Relaxed structures: AgSbF4

In AgSbF4, every Sb atom was replaced by Sc, As or Y. Each began in the structure of AgSbF4, and the atoms and the lattice relaxed within its symmetry.

AgSbF4 (P4/mmm), relaxed in LDA (VASP):
{"group": "P4/mmm", "cell": {"a": 3.812, "c": 5.659}, "sites": [["Ag", "1a", 0, 0, 0], ["F", "4i", 0, 0.5, 0.2736], ["Sb", "1d", 0.5, 0.5, 0.5]]}

AgSbF4 (P4/mmm), relaxed in LAK (VASP):
{"group": "P4/mmm", "cell": {"a": 3.898, "c": 5.866}, "sites": [["Ag", "1a", 0, 0, 0], ["F", "4i", 0, 0.5, 0.2796], ["Sb", "1d", 0.5, 0.5, 0.5]]}

AgScF4 (P4/mmm), unstable to distortion according to a learned potential, relaxed in HSE06 (VASP):
{"group": "P4/mmm", "cell": {"a": 3.609, "c": 5.959}, "sites": [["Ag", "1a", 0, 0, 0], ["F", "4i", 0, 0.5, 0.3004], ["Sc", "1d", 0.5, 0.5, 0.5]]}

AgScF4 (P4/mmm), unstable to distortion according to a learned potential, relaxed in PBEsol (GPAW):
{"group": "P4/mmm", "cell": {"a": 3.574, "c": 5.876}, "sites": [["Ag", "1a", 0, 0, 0], ["F", "4i", 0, 0.5, 0.2979], ["Sc", "1d", 0.5, 0.5, 0.5]]}

AgScF4 (P4/mmm), unstable to distortion according to a learned potential, relaxed in r2SCAN (VASP):
{"group": "P4/mmm", "cell": {"a": 3.592, "c": 5.896}, "sites": [["Ag", "1a", 0, 0, 0], ["F", "4i", 0, 0.5, 0.2977], ["Sc", "1d", 0.5, 0.5, 0.5]]}

AgScF4 (P4/mmm), unstable to distortion according to a learned potential, relaxed in LDA (VASP):
{"group": "P4/mmm", "cell": {"a": 3.528, "c": 5.745}, "sites": [["Ag", "1a", 0, 0, 0], ["F", "4i", 0, 0.5, 0.2951], ["Sc", "1d", 0.5, 0.5, 0.5]]}

AgAsF4 (P4/mmm), unstable to distortion according to a learned potential, relaxed in PBEsol (GPAW):
{"group": "P4/mmm", "cell": {"a": 3.645, "c": 5.855}, "sites": [["Ag", "1a", 0, 0, 0], ["As", "1d", 0.5, 0.5, 0.5], ["F", "4i", 0, 0.5, 0.2903]]}

AgAsF4 (P4/mmm), unstable to distortion according to a learned potential, relaxed in LDA (VASP):
{"group": "P4/mmm", "cell": {"a": 3.601, "c": 5.719}, "sites": [["Ag", "1a", 0, 0, 0], ["As", "1d", 0.5, 0.5, 0.5], ["F", "4i", 0, 0.5, 0.2869]]}

AgYF4 (P4/mmm), unstable to distortion according to a learned potential, relaxed in PBEsol (GPAW):
{"group": "P4/mmm", "cell": {"a": 3.792, "c": 5.827}, "sites": [["Ag", "1a", 0, 0, 0], ["F", "4i", 0, 0.5, 0.2856], ["Y", "1d", 0.5, 0.5, 0.5]]}

AgYF4 (P4/mmm), unstable to distortion according to a learned potential, relaxed in r2SCAN (VASP):
{"group": "P4/mmm", "cell": {"a": 3.817, "c": 5.845}, "sites": [["Ag", "1a", 0, 0, 0], ["F", "4i", 0, 0.5, 0.285], ["Y", "1d", 0.5, 0.5, 0.5]]}

AgYF4 (P4/mmm), unstable to distortion according to a learned potential, relaxed in LDA (VASP):
{"group": "P4/mmm", "cell": {"a": 3.753, "c": 5.674}, "sites": [["Ag", "1a", 0, 0, 0], ["F", "4i", 0, 0.5, 0.2814], ["Y", "1d", 0.5, 0.5, 0.5]]}

AgYF4 (P4/mmm), unstable to distortion according to a learned potential, relaxed in LAK (VASP):
{"group": "P4/mmm", "cell": {"a": 3.84, "c": 5.887}, "sites": [["Ag", "1a", 0, 0, 0], ["F", "4i", 0, 0.5, 0.2852], ["Y", "1d", 0.5, 0.5, 0.5]]}

AgYF4 (P4/mmm), held on the lattice of AgSbF4, relaxed in HSE06 (VASP):
{"group": "P4/mmm", "cell": {"a": 3.877, "c": 5.926}, "sites": [["Ag", "1a", 0, 0, 0], ["F", "4i", 0, 0.5, 0.2895], ["Y", "1d", 0.5, 0.5, 0.5]]}

AgYF4 (P4/mmm), held on the lattice of AgSbF4, relaxed in PBEsol (GPAW):
{"group": "P4/mmm", "cell": {"a": 3.859, "c": 5.813}, "sites": [["Ag", "1a", 0, 0, 0], ["F", "4i", 0, 0.5, 0.2864], ["Y", "1d", 0.5, 0.5, 0.5]]}

AgYF4 (P4/mmm), held on the lattice of AgSbF4, relaxed in r2SCAN (VASP):
{"group": "P4/mmm", "cell": {"a": 3.86, "c": 5.835}, "sites": [["Ag", "1a", 0, 0, 0], ["F", "4i", 0, 0.5, 0.2855], ["Y", "1d", 0.5, 0.5, 0.5]]}

AgYF4 (P4/mmm), held on the lattice of AgSbF4, relaxed in LDA (VASP):
{"group": "P4/mmm", "cell": {"a": 3.812, "c": 5.659}, "sites": [["Ag", "1a", 0, 0, 0], ["F", "4i", 0, 0.5, 0.2821], ["Y", "1d", 0.5, 0.5, 0.5]]}
